Relaxed structures from a DFT study of Ti(CH3CH(CH3)O)4 adsorbed on Al-terminated Al3Ti(110) precovered with 5.9 CH3 per nm²

They can include metastable forms and reference structures, such as a clean host or a free molecule. Learned potentials proposed many of the starting structures, and made any amorphous part.

A slab (Al88C23H61O4Ti25), relaxed in rev-vdW-DF2 with the first 64 atoms held:
201
Lattice="13.8447 0 0 -3.1364 13.4847 0 0 0 30" pbc="T T F"
Al 2.4 0.843 6
Al 9.322 0.843 6
Al 0.277 2.528 6
Al 7.2 2.528 6
Al 5.077 4.214 6
Al 11.999 4.214 6
Al 2.954 5.9 6
Al 9.877 5.9 6
Al 0.832 7.585 6
Al 7.754 7.585 6
Al -1.291 9.271 6
Al 5.631 9.271 6
Al 3.509 10.956 6
Al 10.431 10.956 6
Al 1.386 12.642 6
Al 8.309 12.642 6
Al 0 0 7.355
Ti 6.922 0 7.355
Al 4.8 1.686 7.355
Ti 11.722 1.686 7.355
Ti 2.677 3.371 7.355
Al 9.599 3.371 7.355
Al 0.554 5.057 7.355
Ti 7.477 5.057 7.355
Ti -1.568 6.742 7.355
Al 5.354 6.742 7.355
Ti 3.232 8.428 7.355
Al 10.154 8.428 7.355
Al 1.109 10.114 7.355
Ti 8.031 10.114 7.355
Ti -1.014 11.799 7.355
Al 5.909 11.799 7.355
Al 2.4 0.843 8.71
Al 9.322 0.843 8.71
Al 0.277 2.528 8.71
Al 7.2 2.528 8.71
Al 5.077 4.214 8.71
Al 11.999 4.214 8.71
Al 2.954 5.9 8.71
Al 9.877 5.9 8.71
Al 0.832 7.585 8.71
Al 7.754 7.585 8.71
Al -1.291 9.271 8.71
Al 5.631 9.271 8.71
Al 3.509 10.956 8.71
Al 10.431 10.956 8.71
Al 1.386 12.642 8.71
Al 8.309 12.642 8.71
Ti 0 0 10.066
Al 6.922 0 10.066
Ti 4.8 1.686 10.066
Al 11.722 1.686 10.066
Al 2.677 3.371 10.066
Ti 9.599 3.371 10.066
Ti 0.554 5.057 10.066
Al 7.477 5.057 10.066
Al -1.568 6.742 10.066
Ti 5.354 6.742 10.066
Al 3.232 8.428 10.066
Ti 10.154 8.428 10.066
Ti 1.109 10.114 10.066
Al 8.031 10.114 10.066
Al -1.014 11.799 10.066
Ti 5.909 11.799 10.066
Al 0.265 2.546 11.293
Al 7.766 7.536 11.3
Al 9.341 0.846 11.445
Al 7.213 2.528 11.419
Al 5.072 4.203 11.43
Al 12.01 4.259 11.428
Al 2.94 5.872 11.379
Al 0.83 7.606 11.401
Al 5.646 9.205 11.426
Al -1.282 9.291 11.394
Al 3.489 10.933 11.429
Al 10.393 10.958 11.374
Al 1.4 12.67 11.431
Al 2.413 0.869 11.455
Al 9.874 5.923 11.505
Al 8.283 12.62 11.613
Ti 11.757 1.757 12.72
Ti 7.493 5.034 12.714
Ti 8.053 10.03 12.743
Ti 3.824 13.455 12.736
Ti 2.654 3.399 12.825
Al 0.533 5.103 12.781
Ti 3.202 8.362 12.762
Al 10.19 8.446 12.849
Ti -1.034 11.806 12.771
Al -3.119 13.481 12.794
Al 4.828 1.713 12.928
Al 5.337 6.681 12.863
Ti -1.532 6.816 12.858
Al 5.805 11.598 12.881
Al 9.697 3.485 13.012
Al 1.102 10.123 13.008
Al 0.217 2.551 13.826
Al 7.78 7.551 13.821
Al 2.993 5.918 14.009
Al 10.392 11.05 13.963
Al 9.595 0.631 14.129
Al 7.351 2.455 14.133
Al -1.343 9.349 14.142
Al 5.185 4.175 14.189
Al 12.114 4.345 14.23
Al 0.912 7.6 14.217
Al 5.621 9.116 14.246
Al 3.479 10.825 14.237
Al 1.395 12.689 14.16
Al 2.306 0.79 14.262
Al 10.008 6.141 14.313
H 7.335 4.934 14.68
H 7.848 10.406 14.823
Al 12.249 0.622 14.953
H 2.414 3.402 14.989
C 7.907 5.859 15.042
C 8.872 10.675 15.217
C 2.284 4.485 15.275
H 1.219 4.618 15.5
H 8.616 5.38 15.735
H 7.174 6.341 15.715
Ti -1.452 6.936 15.656
H 9.172 9.818 15.84
H 8.648 11.522 15.878
H 6.609 12.182 15.914
C 6.232 13.216 15.936
C 5.057 0.019 15.954
H 4.802 1.087 15.963
O 12.564 4.902 15.995
O 0.505 7.208 16.043
O -1.566 8.978 15.965
C 7.714 2.483 16.128
H 0.391 10.968 16.102
H 5.151 13.168 16.13
H 3.007 13.416 16.097
C 5.178 4.469 16.204
H 2.866 4.552 16.202
O 10.462 6.635 16.175
C 6.013 8.851 16.229
C 2.126 1.072 16.261
C 3.505 10.786 16.252
H -1.889 11.69 16.317
H 8.622 1.945 16.416
H 3.135 7.293 16.386
H 7.035 8.481 16.411
H 1.113 1.39 16.542
H 11.281 2.508 16.505
H 7.832 3.522 16.463
H 4.712 5.427 16.483
H 2.822 1.855 16.599
H 10.18 3.887 16.566
H 6.195 4.479 16.611
H 3.583 9.746 16.584
H 4.376 11.33 16.641
H 6.872 2.043 16.682
H 4.638 3.658 16.719
H 5.31 8.132 16.677
H 0.973 9.417 16.735
H 2.609 11.231 16.69
H 2.355 0.154 16.821
C 12.623 0.155 16.85
H 9.834 0.254 16.785
H 8.685 7.481 16.773
H 5.925 9.801 16.777
H 1.422 13.021 16.808
C 0.301 10.255 16.936
H 10.444 13.119 16.948
C 10.999 3.388 17.097
H 1.285 5.664 17.141
C -1.142 9.82 17.082
H -0.023 2.909 17.222
C 1.205 6.754 17.24
C -2.025 11.05 17.203
C 12.182 4.322 17.275
C 9.569 7.037 17.259
C 2.603 7.338 17.348
H 10.753 10.818 17.302
H 8.699 12.998 17.272
H 12.676 1.054 17.477
H 10.443 8.984 17.547
H 8.68 5.032 17.605
H 2.581 8.386 17.678
C -0.47 3.63 17.919
H 11.866 5.162 17.919
H 0.633 10.762 17.856
H -1.254 9.204 17.986
H 10.62 3.04 18.071
C 9.111 5.88 18.146
H 3.181 6.76 18.086
C 10.187 8.105 18.135
H -1.72 11.629 18.089
H 0.31 4.34 18.215
H -0.638 6.713 18.424
C 0.403 7.063 18.499
H 11.087 7.728 18.647
H 0.401 8.138 18.72
H 13.053 3.085 18.82
H 9.938 5.507 18.769
H 8.33 6.262 18.823
H 9.462 8.404 18.908
H 0.863 6.545 19.355

A slab (Al88C23H61O4Ti25), relaxed in rev-vdW-DF2 with the first 64 atoms held:
201
Lattice="13.8447 0 0 -3.1364 13.4847 0 0 0 30" pbc="T T F"
Al 2.4 0.843 6
Al 9.322 0.843 6
Al 0.277 2.528 6
Al 7.2 2.528 6
Al 5.077 4.214 6
Al 11.999 4.214 6
Al 2.954 5.9 6
Al 9.877 5.9 6
Al 0.832 7.585 6
Al 7.754 7.585 6
Al -1.291 9.271 6
Al 5.631 9.271 6
Al 3.509 10.956 6
Al 10.431 10.956 6
Al 1.386 12.642 6
Al 8.309 12.642 6
Al 0 0 7.355
Ti 6.922 0 7.355
Al 4.8 1.686 7.355
Ti 11.722 1.686 7.355
Ti 2.677 3.371 7.355
Al 9.599 3.371 7.355
Al 0.554 5.057 7.355
Ti 7.477 5.057 7.355
Ti -1.568 6.742 7.355
Al 5.354 6.742 7.355
Ti 3.232 8.428 7.355
Al 10.154 8.428 7.355
Al 1.109 10.114 7.355
Ti 8.031 10.114 7.355
Ti -1.014 11.799 7.355
Al 5.909 11.799 7.355
Al 2.4 0.843 8.71
Al 9.322 0.843 8.71
Al 0.277 2.528 8.71
Al 7.2 2.528 8.71
Al 5.077 4.214 8.71
Al 11.999 4.214 8.71
Al 2.954 5.9 8.71
Al 9.877 5.9 8.71
Al 0.832 7.585 8.71
Al 7.754 7.585 8.71
Al -1.291 9.271 8.71
Al 5.631 9.271 8.71
Al 3.509 10.956 8.71
Al 10.431 10.956 8.71
Al 1.386 12.642 8.71
Al 8.309 12.642 8.71
Ti 0 0 10.066
Al 6.922 0 10.066
Ti 4.8 1.686 10.066
Al 11.722 1.686 10.066
Al 2.677 3.371 10.066
Ti 9.599 3.371 10.066
Ti 0.554 5.057 10.066
Al 7.477 5.057 10.066
Al -1.568 6.742 10.066
Ti 5.354 6.742 10.066
Al 3.232 8.428 10.066
Ti 10.154 8.428 10.066
Ti 1.109 10.114 10.066
Al 8.031 10.114 10.066
Al -1.014 11.799 10.066
Ti 5.909 11.799 10.066
Al 0.266 2.531 11.292
Al 10.452 10.951 11.3
Al 9.318 0.817 11.424
Al 7.211 2.54 11.426
Al 5.07 4.231 11.431
Al 11.983 4.202 11.408
Al 2.941 5.896 11.435
Al 9.886 5.895 11.408
Al 0.812 7.57 11.412
Al 7.77 7.611 11.366
Al -1.269 9.275 11.436
Al 5.628 9.269 11.449
Al 3.487 10.943 11.421
Al 8.31 12.624 11.445
Al 1.39 12.666 11.433
Al 2.413 0.862 11.459
Ti 6.922 0.01 12.717
Ti 11.715 1.689 12.722
Ti -0.996 11.79 12.733
Ti 2.646 3.398 12.843
Al 0.482 5.054 12.788
Ti 7.537 5.114 12.76
Ti 12.227 6.715 12.829
Al 5.416 6.78 12.807
Al 10.203 8.439 12.757
Ti 8.082 10.1 12.793
Al -3.133 13.483 12.811
Al 4.822 1.769 12.947
Ti 3.159 8.345 12.872
Al 5.92 11.783 12.909
Al 9.609 3.368 13.024
Al 1.063 10.071 13.075
Al 0.181 2.475 13.825
Al 10.529 11.02 13.833
Al 7.734 7.571 13.981
Al 2.891 5.817 14.123
Al 3.473 11.002 14.142
Al 9.333 0.758 14.172
Al 7.254 2.54 14.205
Al 12.043 4.184 14.153
Al 5.22 4.295 14.197
Al 9.826 5.904 14.226
Al 0.663 7.505 14.201
Al -1.452 9.221 14.213
Al 5.654 9.386 14.21
Al 1.372 12.746 14.171
Al 2.235 0.728 14.262
Al 8.465 12.755 14.255
H 3.545 8.482 14.87
H 8.416 10.101 14.91
H 2.294 3.298 15.04
C 3.569 7.401 15.2
C 8.55 9.01 15.181
C 2.173 4.366 15.369
H 9.617 8.861 15.382
H 4.6 7.202 15.512
H 1.11 4.51 15.604
Ti 12.205 6.663 15.631
O 12.363 4.634 15.948
C 4.842 0.151 15.978
H 4.505 1.198 15.977
O 10.249 6.318 16.045
O -1.897 8.676 15.984
H 6.201 12.296 15.965
C 5.879 13.347 15.98
H 10.591 2.496 16.138
O 0.309 7.034 16.073
H 2.96 7.446 16.105
H 7.997 8.949 16.125
C 3.079 10.911 16.126
H 5.926 0.15 16.161
C 1.808 0.769 16.237
C 7.442 2.604 16.215
C 5.107 4.605 16.201
C 5.778 9.267 16.243
C 8.907 12.646 16.227
H 4.797 13.358 16.173
H 2.77 4.403 16.29
H -0.993 11.289 16.326
H 0.724 0.69 16.39
H 12.944 1.985 16.445
H 7.614 6.246 16.38
H 3.12 9.86 16.425
H 0.307 10.077 16.381
H 2.089 11.291 16.393
H 9.996 12.604 16.379
H 7.673 3.64 16.479
H 4.47 5.434 16.529
H 8.239 1.968 16.605
H 6.115 4.805 16.574
H 6.235 8.328 16.59
H 6.383 10.108 16.622
H 11.67 0.055 16.748
H 2.165 1.682 16.739
H 6.506 2.317 16.711
H 4.753 3.684 16.692
H 4.8 9.329 16.725
H 3.827 11.465 16.712
H 8.455 11.765 16.71
H -0.859 13.395 16.735
H 9.522 0.362 16.819
H 9.873 4.001 16.756
H 1.218 13.119 16.818
C -0.552 10.482 16.931
C 10.618 3.227 16.962
H 1.979 6.244 16.975
C 12.01 3.807 17.102
H 9.439 7.885 17.092
H 10.504 10.666 17.081
C 9.537 6.801 17.222
H 1.841 8.86 17.226
C -1.587 9.406 17.209
C 13.032 2.698 17.277
H 0.221 3.066 17.303
C 8.153 6.196 17.337
C 1.091 6.807 17.291
H 8.198 5.144 17.655
C 11.005 10.021 17.815
H 10.333 2.704 17.89
H 0.189 4.935 17.909
H -1.168 8.668 17.914
H -0.185 10.916 17.875
H 12.039 4.474 17.976
C 1.535 8.104 17.954
H 7.569 6.752 18.087
H 12.835 2.149 18.212
H 10.288 9.271 18.168
C 0.372 5.936 18.301
H 11.345 6.975 18.435
C 10.332 6.551 18.495
H -0.576 6.388 18.63
H 2.398 7.896 18.606
H 0.741 8.535 18.58
H 10.403 5.479 18.724
H 11.287 10.649 18.674
H 1.012 5.837 19.192
H 9.823 7.042 19.339

A slab (Al88C23H61O4Ti25), relaxed in rev-vdW-DF2 with the first 64 atoms held:
201
Lattice="13.8447 0 0 -3.1364 13.4847 0 0 0 30" pbc="T T F"
Al 2.4 0.843 6
Al 9.322 0.843 6
Al 0.277 2.528 6
Al 7.2 2.528 6
Al 5.077 4.214 6
Al 11.999 4.214 6
Al 2.954 5.9 6
Al 9.877 5.9 6
Al 0.832 7.585 6
Al 7.754 7.585 6
Al -1.291 9.271 6
Al 5.631 9.271 6
Al 3.509 10.956 6
Al 10.431 10.956 6
Al 1.386 12.642 6
Al 8.309 12.642 6
Al 0 0 7.355
Ti 6.922 0 7.355
Al 4.8 1.686 7.355
Ti 11.722 1.686 7.355
Ti 2.677 3.371 7.355
Al 9.599 3.371 7.355
Al 0.554 5.057 7.355
Ti 7.477 5.057 7.355
Ti -1.568 6.742 7.355
Al 5.354 6.742 7.355
Ti 3.232 8.428 7.355
Al 10.154 8.428 7.355
Al 1.109 10.114 7.355
Ti 8.031 10.114 7.355
Ti -1.014 11.799 7.355
Al 5.909 11.799 7.355
Al 2.4 0.843 8.71
Al 9.322 0.843 8.71
Al 0.277 2.528 8.71
Al 7.2 2.528 8.71
Al 5.077 4.214 8.71
Al 11.999 4.214 8.71
Al 2.954 5.9 8.71
Al 9.877 5.9 8.71
Al 0.832 7.585 8.71
Al 7.754 7.585 8.71
Al -1.291 9.271 8.71
Al 5.631 9.271 8.71
Al 3.509 10.956 8.71
Al 10.431 10.956 8.71
Al 1.386 12.642 8.71
Al 8.309 12.642 8.71
Ti 0 0 10.066
Al 6.922 0 10.066
Ti 4.8 1.686 10.066
Al 11.722 1.686 10.066
Al 2.677 3.371 10.066
Ti 9.599 3.371 10.066
Ti 0.554 5.057 10.066
Al 7.477 5.057 10.066
Al -1.568 6.742 10.066
Ti 5.354 6.742 10.066
Al 3.232 8.428 10.066
Ti 10.154 8.428 10.066
Ti 1.109 10.114 10.066
Al 8.031 10.114 10.066
Al -1.014 11.799 10.066
Ti 5.909 11.799 10.066
Al 0.27 2.545 11.288
Al 7.748 7.56 11.284
Al 9.343 0.833 11.434
Al 7.221 2.528 11.426
Al 5.072 4.208 11.432
Al 12.002 4.239 11.405
Al 2.947 5.899 11.437
Al 9.884 5.905 11.421
Al 0.821 7.596 11.408
Al 5.626 9.23 11.439
Al -1.277 9.279 11.399
Al 3.485 10.935 11.438
Al 10.402 10.955 11.36
Al 1.401 12.669 11.436
Al 2.416 0.867 11.45
Al 8.301 12.631 11.57
Ti 11.757 1.75 12.719
Ti 7.522 5.066 12.721
Ti 8.072 10.061 12.708
Ti 3.821 13.482 12.73
Al 0.029 0.013 12.788
Ti 2.656 3.396 12.843
Al 0.494 5.094 12.783
Al 5.416 6.716 12.796
Ti 12.246 6.769 12.81
Al 10.168 8.429 12.836
Al 5.84 11.694 12.835
Ti -1.037 11.792 12.784
Al 4.835 1.735 12.945
Ti 3.19 8.336 12.923
Al 9.648 3.419 12.997
Al 1.092 10.106 13.085
Al 0.212 2.545 13.822
Al 7.76 7.552 13.821
Al 10.413 11.089 13.943
Al 9.56 0.692 14.133
Al 2.895 5.816 14.125
Al -1.43 9.299 14.139
Al 2.319 0.805 14.244
Al 7.328 2.502 14.183
Al 5.247 4.233 14.211
Al 12.047 4.279 14.165
Al 9.819 5.967 14.197
Al 0.693 7.554 14.201
Al 5.787 9.33 14.218
Al 3.517 10.93 14.213
Al 1.4 12.696 14.162
H 7.826 10.461 14.677
Al 12.215 0.613 14.964
H 3.661 8.369 15.044
H 2.263 3.356 15.13
C 8.837 10.749 15.101
C 3.766 7.269 15.241
C 2.152 4.432 15.413
H 4.821 7.064 15.451
H 1.089 4.603 15.625
Ti 12.173 6.845 15.588
H 8.552 11.604 15.721
H 9.105 9.92 15.768
O 12.375 4.83 15.927
O -1.919 8.874 15.921
H 6.602 12.253 15.919
C 4.997 0.013 15.976
H 4.731 1.077 15.988
O 10.222 6.431 15.999
C 6.24 13.291 15.95
O 0.252 7.192 16.069
H -0.946 11.488 16.109
H 2.943 13.427 16.14
C 2.079 1.044 16.243
C 7.639 2.506 16.18
C 5.138 4.407 16.23
H 7.543 6.201 16.229
H 3.214 7.125 16.179
C 6.168 9.249 16.222
C 3.483 10.889 16.236
H 5.163 13.255 16.162
H 2.741 4.516 16.337
H 0.35 10.282 16.262
H 10.887 2.579 16.374
H 7.161 8.81 16.4
H 1.107 1.48 16.499
H 8.505 1.923 16.503
H 7.811 3.55 16.467
H 2.849 1.722 16.642
H 6.15 4.515 16.63
H 4.552 5.256 16.601
H 3.824 9.93 16.636
H 6.188 10.268 16.64
H 2.47 11.082 16.61
H 4.143 11.662 16.648
H 6.756 2.134 16.718
H 4.715 3.482 16.656
H 9.198 8.073 16.711
H 2.083 8.874 16.668
H 2.167 0.084 16.774
H 9.863 0.318 16.795
H 9.955 4.025 16.794
H 5.439 8.661 16.796
C -0.522 10.715 16.769
H 1.349 12.998 16.813
C 12.534 0.129 16.875
H -0.376 2.598 16.931
C 9.394 7.032 17.031
H 10.674 11.118 17.03
C 10.79 3.391 17.11
H 1.757 6.286 17.128
C -1.57 9.665 17.098
H 10.457 13.411 17.082
C 12.067 4.204 17.202
C 8.078 6.29 17.186
H 8.814 12.736 17.184
C 1.025 7.092 17.304
H 12.218 0.952 17.528
H 8.249 5.278 17.583
C 1.749 8.396 17.592
C -0.576 3.395 17.655
H 0.333 4.005 17.726
C 11.046 10.332 17.699
H -0.177 11.203 17.695
H -1.15 8.96 17.833
H 11.885 5.024 17.916
H 7.427 6.831 17.889
H 10.232 9.624 17.893
H 10.542 2.945 18.086
H 1.101 9.104 18.127
H 2.634 8.211 18.22
H 11.134 7.49 18.277
H -0.32 5.753 18.407
C 10.135 7.042 18.361
C 0.206 6.699 18.525
H 13.079 2.929 18.634
H 11.323 10.807 18.653
H 10.236 6.019 18.753
H -0.513 7.481 18.807
H 9.566 7.629 19.099
H 0.902 6.585 19.372

A slab (Al88C23H61O4Ti25), relaxed in rev-vdW-DF2 with the first 64 atoms held:
201
Lattice="13.8447 0 0 -3.1364 13.4847 0 0 0 30" pbc="T T F"
Al 2.4 0.843 6
Al 9.322 0.843 6
Al 0.277 2.528 6
Al 7.2 2.528 6
Al 5.077 4.214 6
Al 11.999 4.214 6
Al 2.954 5.9 6
Al 9.877 5.9 6
Al 0.832 7.585 6
Al 7.754 7.585 6
Al -1.291 9.271 6
Al 5.631 9.271 6
Al 3.509 10.956 6
Al 10.431 10.956 6
Al 1.386 12.642 6
Al 8.309 12.642 6
Al 0 0 7.355
Ti 6.922 0 7.355
Al 4.8 1.686 7.355
Ti 11.722 1.686 7.355
Ti 2.677 3.371 7.355
Al 9.599 3.371 7.355
Al 0.554 5.057 7.355
Ti 7.477 5.057 7.355
Ti -1.568 6.742 7.355
Al 5.354 6.742 7.355
Ti 3.232 8.428 7.355
Al 10.154 8.428 7.355
Al 1.109 10.114 7.355
Ti 8.031 10.114 7.355
Ti -1.014 11.799 7.355
Al 5.909 11.799 7.355
Al 2.4 0.843 8.71
Al 9.322 0.843 8.71
Al 0.277 2.528 8.71
Al 7.2 2.528 8.71
Al 5.077 4.214 8.71
Al 11.999 4.214 8.71
Al 2.954 5.9 8.71
Al 9.877 5.9 8.71
Al 0.832 7.585 8.71
Al 7.754 7.585 8.71
Al -1.291 9.271 8.71
Al 5.631 9.271 8.71
Al 3.509 10.956 8.71
Al 10.431 10.956 8.71
Al 1.386 12.642 8.71
Al 8.309 12.642 8.71
Ti 0 0 10.066
Al 6.922 0 10.066
Ti 4.8 1.686 10.066
Al 11.722 1.686 10.066
Al 2.677 3.371 10.066
Ti 9.599 3.371 10.066
Ti 0.554 5.057 10.066
Al 7.477 5.057 10.066
Al -1.568 6.742 10.066
Ti 5.354 6.742 10.066
Al 3.232 8.428 10.066
Ti 10.154 8.428 10.066
Ti 1.109 10.114 10.066
Al 8.031 10.114 10.066
Al -1.014 11.799 10.066
Ti 5.909 11.799 10.066
Al 2.414 0.834 11.301
Al 8.299 12.646 11.298
Al 9.316 0.828 11.431
Al 0.292 2.504 11.446
Al 7.218 2.527 11.415
Al 11.978 4.2 11.426
Al 2.945 5.86 11.352
Al 9.879 5.921 11.441
Al 7.761 7.62 11.358
Al 5.612 9.245 11.433
Al -1.291 9.275 11.404
Al 1.399 12.658 11.439
Al 5.089 4.246 11.453
Al 0.845 7.566 11.476
Al 3.501 10.948 11.49
Al 10.415 10.963 11.468
Ti 11.698 1.653 12.722
Ti 7.529 5.087 12.726
Ti -1.566 6.74 12.681
Ti -0.983 11.825 12.719
Al 0.009 0.006 12.801
Ti 2.682 3.38 12.82
Al 0.435 4.928 12.806
Al 5.345 6.752 12.836
Ti 3.174 8.412 12.78
Al 10.257 8.461 12.814
Ti 8.054 10.084 12.814
Al 1.013 10.107 12.855
Ti 3.792 13.466 12.869
Al 4.869 1.804 12.992
Al 5.887 11.688 12.988
Al 9.626 3.375 13.08
Al 2.396 0.819 13.844
Al 8.346 12.648 13.839
Al 2.941 5.911 13.938
Al 7.754 7.521 13.977
Al 5.584 9.188 14.125
Al 9.387 0.754 14.185
Al 7.232 2.555 14.222
Al 5.269 4.362 14.191
Al -1.339 9.221 14.246
Al 1.396 12.796 14.208
Al 0.103 2.272 14.275
Al 12.029 4.222 14.268
Al 9.891 5.913 14.254
Al 0.555 7.23 14.349
Al 10.661 11.255 14.31
Al 3.641 11.073 14.438
H 2.58 8.448 14.742
H 2.433 3.34 14.925
H 8.377 10.124 14.886
C 2.555 9.516 15.125
C 2.368 4.429 15.216
C 8.439 9.033 15.18
H 1.509 9.743 15.379
H 1.333 4.597 15.532
H 9.481 8.853 15.464
Ti 6.963 0.101 15.648
O 8.984 0.319 15.957
C 5.569 8.453 16.015
O 1.823 13.282 15.98
O 6.889 2.069 16.081
H 3.009 4.485 16.105
C 5.246 5.008 16.103
H 6.242 7.592 16.145
H 7.828 9.003 16.093
H 3.091 9.361 16.069
H 2.912 1.676 16.159
C 0.341 1.878 16.244
C 12.358 4.49 16.249
C 9.783 6.39 16.23
H 4.561 8.079 16.238
H 7.761 11.795 16.175
H 11.576 0.852 16.31
H 9.281 3.291 16.29
H 4.624 5.902 16.252
C 1.05 7.109 16.321
C -1.49 9.07 16.265
C 10.401 11.627 16.278
O 4.028 11.7 16.322
H 0.694 0.85 16.411
H 6.277 5.285 16.369
H 10.452 7.234 16.444
H -0.748 12.635 16.377
H 10.001 12.637 16.444
H -0.464 4.228 16.546
H 12.191 5.544 16.505
H 2.105 6.842 16.493
H 8.769 6.669 16.555
H -1.314 8.038 16.594
H 11.359 9.365 16.619
H 13.215 1.984 16.742
H 4.502 2.256 16.687
H 1.037 2.569 16.737
H 8.024 4.477 16.708
H 4.898 4.237 16.801
H 10.114 5.55 16.848
H 0.429 6.34 16.804
H 0.86 8.061 16.834
H 5.846 9.202 16.767
H -0.757 9.72 16.773
H 9.733 10.905 16.768
H 6.189 11.321 16.847
H -2.469 11.566 16.777
H 11.673 3.876 16.854
C 3.663 1.606 16.958
C 7.065 11.956 17.012
C 4.135 0.177 17.12
C 8.544 3.578 17.056
C 6.66 13.415 17.101
C 10.981 0.865 17.235
C 7.565 2.461 17.324
C -0.138 12.672 17.292
H 10.664 1.9 17.419
H 2.317 11.357 17.432
H 0.232 11.656 17.494
C 3.403 11.406 17.613
H 8.136 1.583 17.656
H 3.568 9.194 17.754
H 3.197 1.971 17.887
H 7.581 11.65 17.936
H 4.78 0.124 18.008
H 9.159 0.055 17.991
H 9.087 3.834 17.98
H 11.628 0.544 18.066
H -0.787 12.978 18.127
H 6.75 0.046 18.201
H 6.094 3.77 18.281
C 3.846 10.108 18.286
C 6.594 2.809 18.447
H 4.931 10.098 18.458
H 5.83 2.034 18.592
C 3.709 12.52 18.62
H 4.729 12.408 19.013
H 3.352 10.067 19.269
H 7.172 2.886 19.381
H 3.015 12.455 19.472
